Relaxed structures: amorphous As45Ge5Te50

A learned potential made each cell by melting and quenching, and DFT then relaxed it at 0 K.

A cell of the glass, with its volume free (As44Ge5Te49), relaxed in r2SCAN+rVV10:
98
Lattice="14.7038 0 0 0 14.7038 0 0 0 14.7038" pbc="T T T"
As 6.649 13.342 0.1
Te 13.081 0.402 0.212
As 7.435 2.752 0.199
Te 10.54 1.452 0.493
Te 4.103 13.748 0.504
Te 2.927 6.152 0.891
Te 12.731 10.816 0.928
Te 2.378 2.723 0.972
Te 4.224 8.59 1.111
Te 8.832 4.734 1.175
As 5.087 4.804 1.54
As 6.902 6.551 1.705
As 1.223 10.706 2.002
Ge 4.216 1.112 2.078
Te 7.563 14.355 2.316
As 6.496 2.027 2.421
Te 9.058 9.703 2.432
Te 11.485 12.844 2.392
Te 0.936 13.219 2.66
Te 12.399 3.186 2.897
As 13.956 9.59 2.92
Te 6.531 10.449 3.192
Te 3.024 9.646 3.55
Te 11.606 6.727 3.69
As 13.452 13.261 4.07
Te 1.372 6.21 4.254
Ge 9.348 7.887 4.32
Te 7.218 6.357 4.424
Te 3.495 0.31 4.487
Te 1.775 3.483 4.602
As 10.886 4.412 4.677
As 13.375 1.838 4.905
As 4.35 4.059 4.872
As 13.234 10.931 4.85
Te 9.105 1.415 5.252
Te 9.394 12.311 5.263
As 6.934 11.495 5.573
As 5.181 1.882 5.809
As 11.48 0.565 6.078
Te 0.806 10.723 6.115
As 12.728 3.786 6.36
Te 4.239 7.864 6.41
As 9.811 9.156 6.421
As 7.384 9.309 6.718
As 1.26 6.974 6.774
Te 8.334 3.481 6.905
As 4.604 5.289 7.025
Te 0.482 14.525 7.158
Te 13.492 6.343 7.619
As 3.699 1.566 7.804
As 2.296 4.978 7.825
As 11.557 2.202 7.939
Te 9.166 13.274 7.891
Te 4.354 13.741 8.05
Te 9.944 7.108 8.114
As 14.438 12.185 8.06
Te 7.405 6.264 8.813
Ge 13.625 1.048 8.86
As 7.584 1.861 8.901
As 3.923 8.543 8.91
As 7.057 10.312 8.955
Te 13.607 8.888 9.112
Te 10.793 11.478 9.172
As 1.675 11.409 9.458
Te 5.242 2.792 9.588
Te 0.273 3.045 9.821
Te 2.78 6.371 9.981
As 6.124 8.283 10.027
As 9.11 9.757 10.211
As 12.625 4.084 10.363
Te 2.707 13.619 10.431
Te 13.09 14.023 10.743
As 12.123 7.57 10.79
Te 8.708 3.022 10.947
Te 7.157 13.433 10.899
As 10.584 0.918 10.972
As 0.076 10.968 11.326
As 13.517 5.736 11.993
Ge 8.363 11.36 11.979
Te 4.517 11.561 12.109
As 11.811 2.661 12.231
Te 9.458 6.641 12.204
As 1.596 9.271 12.386
As 12.231 9.188 12.636
As 14.011 1.76 12.821
As 7.151 0.339 12.999
Te 0.897 12.91 12.984
Ge 9.607 0.109 13.137
Te 3.747 2.677 13.28
Te 6.129 7.468 13.384
As 11.488 5.472 13.507
Te 10.155 12.292 13.616
Te 6.574 10.19 13.733
As 5.745 4.28 13.914
As 2.589 11.008 13.863
Te 14.393 8.345 13.963
Te 14.403 4.113 14.089
As 10.781 7.821 14.122

A cell of the glass, with its volume free (As46Ge5Te51), relaxed in r2SCAN+rVV10:
102
Lattice="14.8857 0 0 0 14.8857 0 0 0 14.8857" pbc="T T T"
As 14.483 4.545 0.321
Te 11.153 8.693 0.25
As 14.547 2.026 0.353
Ge 6.92 6.793 0.537
As 8.585 12.734 0.473
As 4.007 14.115 0.587
Te 12.299 13.751 0.886
Te 12.065 1.677 1.161
As 9.049 5.634 1.163
Te 3.455 8.977 1.229
As 3.378 1.534 1.306
As 7.616 3.583 1.371
Te 1.721 4.586 1.83
Te 12.493 5.243 1.973
Te 6.797 11.488 1.971
As 6.862 0.337 2.057
As 8.918 1.725 2.435
Te 5.205 6.913 2.532
As 3.478 12.773 2.629
Te 0.997 7.098 2.889
As 11.311 9.601 3.113
Te 5.119 1.914 3.213
Te 1.128 13.701 3.278
As 10.269 11.845 3.409
As 9.038 8.687 3.53
As 9.345 6.185 3.561
As 12.502 12.926 3.622
As 7.014 13.433 3.819
Te 14.828 9.969 3.918
Te 1.137 1.45 4.124
As 13.635 6.227 4.065
Te 7.044 5.496 4.489
As 4.662 13.785 4.549
Te 4.89 9.839 4.554
Te 12.14 0.4 4.715
Te 8.624 2.508 4.912
As 12.592 9.232 5.274
Te 14.216 4.061 5.443
As 9.676 0.148 5.643
As 3.316 8.127 5.726
As 9.815 11.729 5.854
Ge 1.471 9.768 6.047
Te 3.376 4.46 6.099
Te 9.361 9.08 6.141
As 4.62 11.873 6.221
Te 12.402 11.632 6.377
As 2.18 12.04 6.662
Te 1.361 0.911 6.828
As 1.047 5.514 6.779
Te 10.437 5.949 7.021
Te 5.647 1.787 7.07
As 12.067 1.957 7.843
As 3.239 2.535 7.825
As 8.724 4.142 7.856
Te 14.816 8.854 7.918
As 9.855 0.798 8.054
Te 4.173 8.386 8.199
Te 6.761 5.819 8.378
As 10.632 13.407 8.763
Te 13.697 0.159 8.947
As 0.671 4.201 8.86
Te 10.873 9.633 9.118
Ge 2.366 11.366 9.06
As 13.355 5.396 9.179
As 6.301 0.643 9.366
As 10.551 7.002 9.463
As 1.979 8.983 9.618
As 8.468 12.454 9.592
As 4.015 14.588 9.618
Te 4.794 12.085 9.781
As 12.211 3.263 9.981
Te 2.363 5.684 10.22
As 7.242 9.126 10.177
Te 9.692 3.877 10.335
As 8.203 6.841 10.336
Te 0.667 12.592 10.688
Te 5.974 2.803 10.875
Te 11.879 14.208 10.889
As 9.213 10.454 10.982
Ge 13.694 6.192 11.525
Te 1.811 1.906 11.602
Te 8.2 14.108 11.643
Te 13.969 8.816 11.689
As 3.683 0.102 12.02
Te 3.788 9.586 12.236
Ge 6.132 8.51 12.337
As 2.658 12.797 12.4
Te 0.961 5.168 12.562
Te 14.262 1.329 12.682
Te 9.952 7.316 12.93
Te 11.754 5.211 13.036
Te 5.83 5.988 13.126
As 6.371 1.718 13.252
Te 6.852 12.483 13.413
As 8.318 3.243 13.862
As 2.698 7.796 13.905
Te 10.052 1.243 13.958
Te 0.313 8.928 14.146
Te 4.393 3.107 14.321
Te 7.447 9.19 14.494
Te 10.832 11.327 14.452
Te 1.546 13.562 14.678

A cell of the glass, with its volume free (As44Ge5Te49), relaxed in r2SCAN+rVV10:
98
Lattice="14.6078 0 0 0 14.6078 0 0 0 14.6078" pbc="T T T"
Te 12.629 6.191 0.033
As 4.918 12.856 0.131
Te 10.979 14.223 0.706
Te 14.6 2.208 0.835
Te 10.819 11.439 0.862
As 8.196 11.164 0.953
As 2.681 5.48 1.094
Te 10.385 2.917 1.42
Te 5.157 4.708 1.505
As 8.5 8.844 1.745
Te 3.664 0.798 1.832
As 0.851 8.735 2.075
As 5.547 11.65 2.184
As 8.293 14.116 2.192
As 3.039 7.525 2.351
As 8.087 1.96 2.564
Te 13.325 7.184 2.576
Te 13.646 12.148 2.768
Te 8.541 5.547 2.881
Te 3.015 11.092 2.869
As 1.627 13.312 2.997
Ge 12.357 0.001 3.075
As 1.43 4.647 3.172
Te 6.518 8.877 3.53
As 11.584 3.164 3.744
Te 6.14 13.619 3.793
Te 2.066 2.154 3.86
Ge 5.178 5.225 4.067
Te 10.463 10.2 4.294
As 9.566 1.833 4.589
Te 10.7 5.503 4.606
As 2.87 6.091 4.597
As 7.119 6.629 4.786
Te 10.274 13.912 4.835
Te 5.621 2.764 5.031
Ge 12.857 10.975 4.978
Te 14.247 8.755 5.313
Te 1.959 13.202 5.613
Te 0.24 3.671 5.91
As 10.173 8.554 6.282
Te 7.966 2.884 6.484
Te 14.242 14.381 6.502
As 2.56 4.435 6.635
As 4.712 10.434 6.637
As 12.423 7.594 6.794
Te 4.766 7.814 7.126
As 12.682 12.313 7.084
Te 7.201 11.103 7.164
Te 5.499 14.508 7.727
Te 3.13 1.283 8.139
Te 10.918 3.725 8.115
Te 14.373 10.862 8.438
Te 10.36 10.127 8.501
Te 8.136 6.75 8.593
As 2.607 7.919 8.663
As 2.143 5.479 8.813
As 14.298 5.482 8.794
Te 3.301 11.222 8.75
As 12.667 8.949 8.934
As 10.605 6.132 9.214
Te 8.826 13.705 9.193
As 5.01 4.837 9.289
As 12.196 0.316 9.358
As 14.456 3.064 9.46
Ge 5.225 12.697 9.671
As 7.44 4.524 9.786
Ge 7.402 11.391 9.884
As 12.132 2.679 10.205
Te 7.1 1.101 10.298
Te 4.056 2.635 10.358
Te 14.499 14.295 10.401
Te 3.908 8.219 10.933
Te 14.069 6.854 10.994
As 10.663 13.964 11.14
Te 11.333 11.477 11.254
As 4.444 5.689 11.548
Te 4.081 13.984 11.691
As 0.718 2.771 11.761
Te 10.335 5.58 11.804
As 6.971 5.666 11.911
As 10.458 8.252 12.025
Te 9.01 1.966 12.279
As 8.045 8.719 12.4
Te 2.154 12.073 12.489
Te 1.058 5.199 12.587
As 13.425 14.311 12.798
As 13.291 2.179 13.148
As 5.463 10.986 13.091
As 7.942 11.078 13.098
Te 6.83 3.419 13.285
Te 13.501 10.116 13.438
Te 1.069 8.54 14.092
As 0.777 13.526 14.201
As 2.069 1.077 14.319
As 11.446 8.468 14.302
Te 5.006 8.668 14.359
Te 7.037 14.375 14.442
As 7.372 7.596 14.499

A cell of the glass, with its volume free (As46Ge5Te51), relaxed in r2SCAN+rVV10:
102
Lattice="14.8274 0 0 0 14.8274 0 0 0 14.8274" pbc="T T T"
Te 3.729 8.027 0.012
As 14.073 11.451 0.055
As 2.374 4.027 0.247
Te 7.92 8.538 0.221
Ge 1.533 12.39 0.183
Te 13.545 3.1 0.276
As 12.537 8.025 0.337
Te 1.179 0.19 0.36
Te 10.468 1.337 0.387
As 0.229 7.935 0.438
As 8.202 0.058 0.733
As 13.289 13.411 1.364
Te 6.242 3.12 1.825
As 0.035 9.97 1.918
As 2.441 10.783 1.883
Te 4.362 14.408 1.955
Ge 13.86 4.691 2.308
Te 9.459 8.982 2.415
Te 10.31 5.027 2.513
As 12.407 6.694 2.451
Te 6.182 11.244 2.503
Te 1.648 5.036 2.637
As 3.959 2.088 2.678
Te 5.743 6.732 2.741
Te 11.553 12.165 2.91
Te 8.518 14.741 3.35
Ge 6.189 13.599 3.631
As 0.631 13.467 3.731
Te 1.094 1.202 4.009
As 7.603 3.637 3.974
Ge 7.476 8.278 4.043
As 2.744 12.182 3.973
As 13.07 3.327 4.217
Te 3.883 8.272 4.289
Te 0.524 7.108 4.629
As 5.873 10.024 4.788
As 11.281 4.865 4.993
Te 12.029 13.936 4.957
As 6.072 5.177 5.164
Te 4.316 1.909 5.263
Te 14.181 10.583 5.432
As 6.98 1.804 5.518
As 1.993 10.425 5.549
Te 9.239 10.855 5.603
As 0.033 4.024 5.805
As 14.36 13.119 5.915
Te 8.037 6.702 6.02
Te 11.297 7.996 6.206
Te 5.935 13.304 6.245
Te 10.481 2.698 6.291
As 8.569 13.291 6.441
As 0.081 1.638 6.51
Te 14.019 7.523 7.108
Te 6.564 3.519 7.516
As 13.437 4.946 7.622
As 10.749 10.174 7.65
Te 2.744 11.773 7.729
As 1.899 1.683 8.125
Te 2.544 4.281 8.135
Te 4.462 8.873 8.448
Te 9.313 3.604 8.622
As 9.202 8.611 8.828
Te 11.253 0.006 8.938
Te 8.884 12.837 9.036
Te 1.896 7.648 9.053
Te 0.694 10.618 9.242
Te 13.483 12.881 9.195
Te 6.108 6.825 9.323
As 0.325 4.802 9.417
Te 6.488 11.046 9.358
Te 14.428 2.218 9.509
Te 5.757 0.227 9.842
As 11.151 7.494 9.883
Te 12.787 9.471 10.607
As 4.312 2.203 10.781
Te 11.73 3.543 10.802
As 8.294 9.807 10.801
Te 6.317 3.888 11.205
As 11.068 1.079 11.333
As 1.598 13.724 11.357
As 6.844 7.929 11.61
As 7.716 14.779 11.577
As 14 7.398 11.727
Te 2.977 5.936 11.815
As 14.022 13.056 11.764
As 8.63 6.198 11.947
As 10.436 7.857 12.222
As 2.765 8.497 12.388
As 13.202 0.47 12.523
As 1.547 0.964 12.728
Te 2.897 12.009 12.829
Te 7.393 2.18 13.061
As 0.408 9.053 13.066
Te 10.447 12.417 13.055
Te 6.521 12.989 13.122
Te 4.086 1.425 13.265
As 12.245 6.461 13.255
Te 0.447 4.517 13.386
As 4.2 5.52 14.17
Ge 11.888 14.172 14.307
Te 8.212 5.814 14.49
As 8.488 12.487 14.793

A cell of the glass, with its volume free (As46Ge5Te51), relaxed in r2SCAN+rVV10:
102
Lattice="14.8325 0 0 0 14.8325 0 0 0 14.8325" pbc="T T T"
Te 6.895 4.669 0.106
As 11.95 11.034 0.052
Te 1.445 11.237 0.403
As 11.844 13.471 0.36
As 14.297 7.827 0.585
As 5.556 10.542 0.656
Te 8.732 8.791 0.801
As 3.107 8.046 0.881
As 3.512 3.027 1.011
As 9.598 11.237 0.965
As 5.645 8.105 1.15
Te 12.026 6.648 1.176
As 13.285 3.113 1.799
Te 7.573 2.941 2.183
Te 9.855 0.744 2.358
Te 3.353 0.775 2.4
As 14.187 0.847 2.364
Te 2.458 4.861 2.64
Te 4.515 11.92 2.667
Te 6.86 13.451 2.834
As 9.467 4.65 2.874
Te 12.111 13.885 3.039
Ge 11.207 2.834 3.143
As 14.119 10.516 3.326
Te 10.322 11.357 3.466
Te 0.834 12.697 3.54
As 5.29 8.025 3.609
Te 5.938 5.489 3.916
Te 0.773 8.466 4.121
Te 11.105 8.022 4.342
Te 0.703 3.807 4.465
Te 7.309 9.377 4.558
Te 4.402 2.08 4.866
As 8.451 5.217 5.103
As 7.24 14.324 5.259
Te 12.359 2.291 5.422
As 12.581 6.156 5.57
As 13.33 10.944 5.67
As 1.959 1.86 5.823
Te 7.984 2.65 5.779
As 14.611 13.122 5.93
Te 5.338 10.574 6.1
As 4.954 14.597 6.171
As 8.187 12.384 6.536
As 0.096 9.235 6.57
Te 10.474 13.772 6.647
Ge 10.237 1.552 6.747
As 10.954 9.049 6.782
As 10.689 5.29 6.949
Te 1.938 12.379 7.241
As 13.037 7.759 7.38
Te 5.137 5.868 7.507
As 2.816 7.17 7.705
As 9.561 7.317 7.896
Te 2.421 2.956 8.139
Te 5.895 1.25 8.185
Te 14.194 4.683 8.459
As 5.835 9.469 8.46
As 14.783 2.124 8.571
As 3.412 9.307 8.828
As 7.724 12.815 8.933
Te 10.921 2.077 9.21
As 11.653 4.626 9.172
As 5.463 11.819 9.197
Te 13.468 13.933 9.313
Ge 0.58 12.244 9.457
Te 9.292 10.758 9.565
Te 7.585 4.052 9.736
Te 14.058 10.029 9.857
As 5.183 5.147 10.028
Te 4.055 0.442 10.128
Te 2.045 6.434 10.134
Te 10.88 7.772 10.16
Te 14.818 1.192 11.016
As 7.994 0.505 11.101
As 3.541 8.373 11.155
Te 5.946 7.266 11.365
Te 2.167 12.492 11.479
Ge 5.872 14.266 11.727
Te 5.873 11.649 11.801
As 6.907 2.64 11.87
Te 11.464 13.913 11.925
As 0.462 9.375 12.092
Te 1.767 3.323 12.209
Te 9.805 5.05 12.174
As 9.203 11.015 12.182
Te 13.826 5.939 12.359
As 11.641 11.313 12.406
Te 9.328 8.412 12.699
As 0.156 11.653 13.005
As 13.276 8.445 13.22
Te 9.134 14.658 13.355
As 8.612 3.192 13.59
Ge 11.799 5.065 13.874
Te 2.833 6.162 13.867
Te 5.596 0.209 14.212
Te 12.41 2.573 14.241
As 3.441 9.929 14.202
Te 2.83 14.64 14.423
As 1.555 2.192 14.525
As 0.385 5.598 14.662
Te 14.202 14.554 14.796
